Relaxed structures from a DFT study of interstitial Cl in amorphous In-Ga oxide (In:Ga = 2:1)

They can include metastable forms and reference structures, such as a clean host or a free molecule. Learned potentials proposed many of the starting structures, and made any amorphous part.

A periodic cell (ClGa24In48O108, charge -1), relaxed in r2SCAN:
181
Lattice="13.1454 0 0 0 13.1454 0 0 0 13.1454" pbc="T T T"
O 6.016 12.242 0.041
Ga 4.648 2.667 0.068
Cl 9.278 12.207 0.077
In 7.359 0.82 0.229
Ga 10.733 2.541 0.182
O 11.827 5.972 0.301
O 3.163 11.756 0.328
O 9.668 8.069 0.466
In 12.087 12.601 0.607
O 7.352 5.356 0.744
O 4.897 6.688 0.661
O 2.428 8.681 0.869
O 11.474 10.541 0.873
O 0.611 0.857 1.037
O 4.002 1.007 0.981
O 9.047 2.021 0.987
O 3.231 3.516 1.04
O 1.416 5.692 0.965
In 7.668 7.422 1.028
O 7.396 9.716 1.037
O 6.243 2.479 1.077
In 12.95 4.47 1.454
In 9.487 10.011 1.478
O 1.105 10.864 1.801
In 5.972 11.227 1.834
In 2.362 12.976 1.831
In 10.835 6.851 1.88
O 11.39 3.014 1.966
In 7.783 3.793 2.015
O 12.815 7.945 2.036
Ga 12.743 9.796 2.01
O 7.214 0.09 2.233
O 4.726 9.576 2.407
O 11.382 0.037 2.577
In 9.236 0.644 2.643
In 5.332 1.17 2.644
O 9.309 5.519 2.686
In 5.236 6.072 2.699
Ga 2.755 3.767 2.769
In 2.681 9.643 2.801
In 12.867 1.627 2.899
O 6.911 7.382 2.912
O 0.95 3.409 3.044
O 9.389 11.377 3.052
O 4.143 12.449 3.063
O 12.126 5.574 3.181
O 9.993 8.339 3.176
O 6.157 4.325 3.281
O 3.385 5.374 3.36
O 8.825 2.696 3.593
Ga 0.301 6.908 3.642
O 1.425 0.46 3.713
O 3.698 2.47 3.742
O 12.047 10.217 3.671
In 10.489 4.052 3.792
O 1.88 7.99 3.826
O 6.376 11.207 3.95
Ga 11.031 11.766 3.981
In 5.863 8.925 4.14
In 8.619 6.947 4.32
O 6.062 1.522 4.478
O 1.664 10.712 4.529
O 11.909 2.56 4.61
O 4.801 7.152 4.643
Ga 10.94 8.994 4.715
Ga 4.682 11.657 4.656
O 9.403 0.167 4.752
O 1.201 5.739 4.854
Ga 2.953 6.527 4.933
O 7.795 8.937 4.937
In 8.252 11.169 4.871
Ga 0.855 12.278 4.926
In 5.258 3.505 4.963
O 12.459 7.816 5.055
O 4.281 9.948 5.17
O 12.206 12.599 5.202
In 7.934 1.713 5.288
In 0.339 3.907 5.27
In 3.007 1.314 5.361
O 9.864 5.261 5.436
O 10.273 10.641 5.487
O 7.261 6.006 5.561
In 1.074 9.058 5.674
In 11.059 1.065 6
O 9.947 7.944 5.995
O 4.16 12.751 6.02
O 4.13 5.194 6.12
O 1.779 2.825 6.287
Ga 5.649 6.401 6.341
O 6.85 3.261 6.355
O 2.551 7.739 6.412
O 1.599 13.086 6.439
In 11.391 6.479 6.452
O 4.394 2.364 6.65
O 9.552 2.429 6.707
O 7.392 10.823 6.716
O 12.337 4.707 6.812
In 8.226 4.694 6.878
O 7.355 0.62 7.04
O 12.682 9.849 7.011
O 5.855 8.111 7.127
In 8.272 8.927 7.074
In 3.984 9.146 7.101
O 12.305 1.894 7.426
O 2.147 10.394 7.42
Ga 3.053 12.068 7.426
In 11.046 11.093 7.469
In 3.209 3.955 7.591
O 10.292 13.03 7.697
Ga 6.012 2.159 7.789
In 6.362 12.094 7.897
In 0.979 1.347 8.009
O 6.354 5.552 7.975
Ga 8.882 1.233 8.1
O 4.549 11.07 8.118
In 11.225 3.506 8.181
O 9.535 10.077 8.433
O 9.525 4.768 8.492
O 11.291 6.95 8.522
Ga 0.707 9.95 8.489
O 8.226 7.546 8.672
O 2.538 0.052 8.835
O 7.589 2.458 8.825
O 5.41 0.734 8.928
O 2.169 5.374 8.92
O 2.089 2.766 9.033
O 4.786 3.331 9.019
O 3.928 8.472 9.134
Ga 9.604 6.48 9.189
In 6.141 7.697 9.227
O 0.769 8.288 9.257
O 12.936 11.212 9.422
O 10.067 1.988 9.481
Ga 5.822 4.732 9.539
O 7.647 12.248 9.609
O 12.423 3.981 9.838
In 2.521 7.181 9.831
Ga 1.103 4.21 9.903
Ga 12.352 7.532 9.92
In 3.676 1.638 10.033
O 6.371 9.647 9.963
Ga 8.949 10.944 9.951
O 0.074 0.988 10.15
In 4.332 10.316 10.212
In 11.211 0.541 10.37
O 5.134 6.278 10.377
Ga 6.362 0.253 10.518
O 10.531 11.773 10.546
In 1.349 12.413 10.468
In 8.51 3.016 10.638
O 7.221 4.595 10.711
O 2.322 10.585 10.728
O 11.125 8.637 10.788
O 4.906 12.219 10.883
O 9.883 6.351 10.995
O 0.011 6.316 11.052
In 11.998 10.413 11.309
O 7.69 1.203 11.4
O 8.788 9.798 11.418
O 1.777 3.694 11.53
O 2.436 0.737 11.602
In 11.532 4.957 11.574
O 4.992 1.466 11.73
Ga 9.488 8.051 11.685
O 2.683 7.003 11.917
O 9.964 3.61 12.013
O 4.697 4.197 12.138
O 7.417 7.569 12.08
In 6.78 9.652 12.052
In 0.721 1.906 12.153
In 6.194 5.68 12.204
O 4.712 9.353 12.201
O 0.137 11.855 12.195
O 0.189 9.123 12.372
O 11.451 1.002 12.473
Ga 4.284 12.92 12.544
In 2.87 5.012 12.742
O 12.533 3.385 12.815
In 1.793 10.37 12.807
In 0.541 7.248 13.055
Ga 3.859 8.02 13.094

A periodic cell (ClGa24In48O108, charge -1), relaxed in HSE06:
181
Lattice="13.1454 0 0 0 13.1454 0 0 0 13.1454" pbc="T T T"
Ga 4.638 2.675 0.091
Cl 9.251 12.198 0.065
O 5.97 12.323 0.14
Ga 10.731 2.548 0.183
In 7.36 0.828 0.258
O 11.809 5.966 0.296
O 3.133 11.792 0.343
O 9.666 8.074 0.474
In 12.081 12.605 0.609
O 7.367 5.335 0.744
O 4.922 6.697 0.662
O 2.453 8.684 0.847
O 1.391 5.698 0.918
O 11.456 10.56 0.885
O 0.601 0.859 1.038
O 3.975 1.037 1.018
O 9.048 2.036 0.989
O 3.223 3.539 1.048
In 7.682 7.389 1.04
O 7.386 9.71 1.011
O 6.234 2.475 1.096
In 12.947 4.476 1.448
In 9.469 10.025 1.457
O 1.1 10.832 1.808
In 5.966 11.191 1.831
In 2.361 13.003 1.847
In 10.833 6.851 1.879
O 11.392 3.026 1.963
In 7.752 3.792 2.037
O 12.796 7.943 2.037
Ga 12.723 9.791 2
O 7.254 0.118 2.261
O 4.698 9.6 2.459
O 11.371 0.05 2.567
In 9.248 0.683 2.647
In 5.344 1.136 2.645
O 9.307 5.541 2.688
In 5.214 6.085 2.7
Ga 2.757 3.768 2.78
In 2.652 9.625 2.778
In 12.864 1.64 2.891
O 6.896 7.39 2.903
O 0.947 3.416 3.03
O 9.384 11.357 3.05
O 4.131 12.47 3.085
O 12.121 5.578 3.168
O 9.981 8.328 3.173
O 6.137 4.35 3.29
O 3.364 5.393 3.347
O 8.823 2.723 3.596
Ga 0.283 6.912 3.647
O 1.403 0.463 3.706
O 12.033 10.218 3.662
O 3.693 2.484 3.771
In 10.487 4.067 3.781
O 1.858 7.996 3.819
O 6.367 11.207 3.937
Ga 11.02 11.771 3.965
In 5.84 8.918 4.163
In 8.603 6.952 4.31
O 6.082 1.547 4.457
O 1.661 10.718 4.536
O 11.918 2.575 4.601
O 4.785 7.148 4.636
O 9.419 0.185 4.732
Ga 10.931 8.991 4.691
Ga 4.667 11.65 4.653
O 1.188 5.74 4.848
In 8.238 11.138 4.839
Ga 2.937 6.533 4.925
O 7.77 8.928 4.946
Ga 0.856 12.289 4.931
In 5.274 3.492 4.965
O 12.451 7.823 5.061
O 4.316 9.957 5.223
O 12.2 12.597 5.189
In 7.943 1.702 5.287
In 0.346 3.908 5.278
In 3.014 1.326 5.379
O 9.857 5.269 5.419
O 10.257 10.633 5.465
O 7.256 6.013 5.553
In 1.062 9.07 5.66
In 11.077 1.073 5.987
O 9.942 7.946 5.979
O 4.147 12.751 6.014
O 4.132 5.185 6.119
O 1.79 2.841 6.293
Ga 5.641 6.387 6.334
O 6.871 3.249 6.353
In 11.372 6.475 6.439
O 2.529 7.761 6.394
O 1.601 13.107 6.438
O 4.414 2.363 6.654
O 9.566 2.413 6.694
O 7.432 10.827 6.712
O 12.316 4.709 6.79
In 8.222 4.703 6.854
O 7.352 0.615 7.042
O 12.689 9.9 7.002
O 5.802 8.081 7.132
In 8.308 8.937 7.068
In 3.962 9.143 7.124
O 12.317 1.897 7.423
O 2.157 10.409 7.436
In 11.019 11.101 7.413
Ga 3.068 12.074 7.437
In 3.233 3.947 7.593
O 10.296 13.027 7.657
Ga 6.031 2.139 7.795
In 6.387 12.075 7.9
In 0.982 1.344 8.019
O 6.372 5.528 7.961
Ga 8.902 1.232 8.081
O 4.565 11.079 8.136
In 11.234 3.505 8.174
O 9.543 4.783 8.44
O 9.559 10.084 8.43
O 11.282 6.973 8.497
Ga 0.703 9.964 8.478
O 8.222 7.545 8.637
O 2.534 0.052 8.84
O 7.608 2.431 8.828
O 5.421 0.723 8.949
O 2.182 5.368 8.926
O 2.107 2.757 9.027
O 4.801 3.326 9.019
Ga 9.602 6.482 9.163
In 6.136 7.682 9.196
O 3.899 8.471 9.15
O 0.75 8.301 9.25
O 10.079 1.963 9.478
Ga 5.859 4.716 9.531
O 12.986 11.21 9.462
O 7.647 12.211 9.616
O 12.433 4.003 9.818
In 2.482 7.189 9.82
Ga 1.116 4.192 9.888
Ga 12.331 7.538 9.905
In 3.691 1.634 10.038
O 6.352 9.603 9.964
Ga 8.98 10.939 9.958
O 0.073 0.987 10.171
In 4.344 10.313 10.231
In 11.221 0.544 10.404
O 5.204 6.266 10.373
Ga 6.371 0.216 10.527
In 1.365 12.415 10.489
In 8.511 2.966 10.648
O 10.552 11.775 10.553
O 7.228 4.538 10.728
O 11.143 8.654 10.8
O 2.355 10.607 10.777
O 4.941 12.197 10.938
O 9.912 6.364 10.962
O 13.131 6.338 11.05
In 12.034 10.42 11.298
O 7.666 1.184 11.422
O 8.783 9.768 11.395
O 1.766 3.694 11.524
O 2.43 0.75 11.595
In 11.54 4.949 11.568
Ga 9.52 8.044 11.693
O 4.958 1.475 11.752
O 2.697 6.985 11.892
O 9.984 3.591 11.982
In 6.795 9.555 12.028
O 7.452 7.522 12.102
In 0.73 1.909 12.159
O 4.692 4.209 12.166
In 6.213 5.65 12.206
O 4.736 9.343 12.213
O 0.136 11.859 12.21
O 0.189 9.135 12.408
O 11.427 0.996 12.49
Ga 4.276 12.943 12.573
In 2.856 5.005 12.73
O 12.537 3.379 12.816
In 1.797 10.377 12.828
In 0.513 7.247 13.035
Ga 3.865 7.998 13.068

A periodic cell (Ga24In48O108), relaxed in r2SCAN:
180
Lattice="13.1454 0 0 0 13.1454 0 0 0 13.1454" pbc="T T T"
Ga 4.782 2.733 0.03
In 7.583 0.872 0.106
Ga 10.773 2.61 0.168
O 11.852 5.967 0.332
O 4.688 6.575 0.456
O 9.639 8.186 0.527
O 3.349 11.723 0.486
O 11.255 10.735 0.633
In 12.058 12.708 0.612
O 8.995 12.662 0.741
O 5.906 12.788 0.746
O 2.314 8.669 0.808
O 3.761 1.258 0.944
O 7.102 5.364 0.861
O 1.494 5.681 0.935
O 7.188 9.806 0.931
O 0.638 0.901 1.015
O 9.072 2.193 0.986
O 6.353 2.386 1.001
In 9.173 10.598 1
In 7.729 7.455 1.108
O 3.838 3.946 1.252
In 13.033 4.472 1.449
In 5.427 10.986 1.615
Ga 12.551 9.792 1.719
O 0.994 10.919 1.771
In 10.834 6.863 1.883
In 2.314 12.989 1.87
O 11.481 3.028 1.956
In 7.92 3.75 2.008
O 12.794 7.947 2.071
In 5.293 5.649 2.29
O 4.423 9.377 2.402
In 5.335 1.081 2.471
O 11.449 0.034 2.586
In 9.248 0.618 2.588
O 9.297 5.442 2.586
Ga 2.932 3.674 2.816
O 6.677 7.25 2.837
In 2.394 9.567 2.798
In 12.899 1.647 2.9
O 1.134 3.35 2.943
O 9.292 11.308 2.994
O 4.061 12.505 3.116
O 6.253 4.068 3.248
O 12.173 5.535 3.193
O 9.924 8.055 3.319
O 7.131 0.702 3.422
O 11.875 10.182 3.447
O 8.996 2.7 3.611
O 3.686 5.148 3.67
Ga 0.274 6.897 3.696
O 6.229 11.016 3.693
O 1.402 0.451 3.751
O 3.954 2.322 3.754
In 10.563 4.073 3.787
O 1.871 7.912 3.906
Ga 10.94 11.762 3.958
In 5.685 8.771 4.056
In 8.533 6.822 4.345
O 1.575 10.648 4.539
O 12.026 2.592 4.618
Ga 10.896 8.942 4.633
In 8.108 10.854 4.633
Ga 4.679 11.585 4.622
O 9.658 0.164 4.671
O 1.26 5.687 4.843
O 7.627 8.754 4.923
Ga 0.824 12.243 4.945
In 5.175 3.817 4.987
O 4.728 7.19 4.961
In 7.993 1.585 5.13
Ga 2.971 6.51 5.072
O 12.434 7.814 5.095
O 4.262 9.931 5.237
In 3.05 1.258 5.343
In 0.382 3.911 5.342
O 12.188 12.472 5.276
O 9.838 5.258 5.424
O 10.181 10.56 5.385
O 7.164 5.785 5.49
In 1.03 9.032 5.759
In 11.123 1.078 5.959
O 4.266 12.716 6.021
O 6.827 3.072 6.089
O 9.896 7.969 6.069
O 1.828 2.781 6.303
O 4.116 5.216 6.329
Ga 5.711 6.414 6.434
O 1.663 13.053 6.425
In 11.309 6.496 6.489
O 4.439 2.344 6.579
O 9.547 2.429 6.634
O 2.458 7.721 6.556
O 7.417 10.794 6.586
In 8.236 4.469 6.821
O 12.324 4.744 6.82
O 7.319 0.596 6.94
O 12.634 9.913 7.033
In 8.243 8.902 7.102
In 3.986 9.097 7.137
O 5.922 8.11 7.246
In 10.914 11.095 7.298
O 12.343 1.895 7.43
Ga 3.095 12.044 7.428
O 2.137 10.403 7.481
Ga 6.024 2.059 7.684
In 3.216 3.902 7.653
O 10.28 13.046 7.662
In 6.406 12.035 7.821
O 6.477 5.402 7.927
Ga 8.901 1.227 8.005
In 1.02 1.323 7.997
In 11.286 3.527 8.209
O 4.574 11.067 8.181
O 9.525 4.726 8.497
Ga 0.629 10.029 8.503
O 9.516 10.111 8.466
O 11.244 6.934 8.566
O 7.603 2.496 8.675
O 2.572 0.039 8.842
O 8.22 7.569 8.766
O 5.434 0.656 8.948
O 4.826 3.266 8.99
O 2.172 5.346 8.972
O 2.107 2.732 9.082
Ga 9.554 6.433 9.225
O 3.924 8.499 9.196
In 6.151 7.695 9.289
O 0.697 8.372 9.296
O 10.1 1.992 9.404
Ga 5.883 4.664 9.501
O 7.676 12.223 9.535
O 12.942 11.245 9.555
In 2.43 7.225 9.746
O 12.48 4.004 9.871
Ga 12.281 7.588 9.931
In 3.737 1.655 10.044
Ga 1.157 4.174 9.978
O 6.377 9.647 9.966
Ga 8.996 10.983 9.999
O 0.108 1.027 10.212
O 5.181 6.219 10.322
In 4.359 10.367 10.264
In 11.227 0.58 10.382
Ga 6.432 0.201 10.497
In 8.588 3.039 10.52
In 1.355 12.421 10.474
O 7.274 4.572 10.696
O 10.479 11.861 10.731
O 11.123 8.726 10.843
O 2.386 10.638 10.861
O 9.905 6.399 11.032
O 13.118 6.42 11.091
O 7.798 1.192 11.267
O 5.273 12.056 11.281
In 11.954 10.497 11.464
O 2.545 0.664 11.613
O 1.876 3.672 11.607
In 11.563 4.997 11.584
O 8.812 9.918 11.585
O 5.074 1.448 11.713
O 2.613 7.054 11.833
Ga 9.547 8.092 11.761
O 10.003 3.635 11.952
O 4.731 4.147 11.981
In 6.761 9.548 11.992
In 6.229 5.677 12.147
O 7.45 7.531 12.127
In 0.793 1.901 12.173
O 4.697 9.406 12.3
O 0.201 11.932 12.252
O 11.348 1.022 12.479
Ga 4.276 13.072 12.633
In 3.001 5.093 12.734
O 12.577 3.392 12.79
O 0.001 9.247 12.785
In 1.782 10.461 12.877
Ga 3.763 8.039 13.037
In 0.555 7.271 13.078
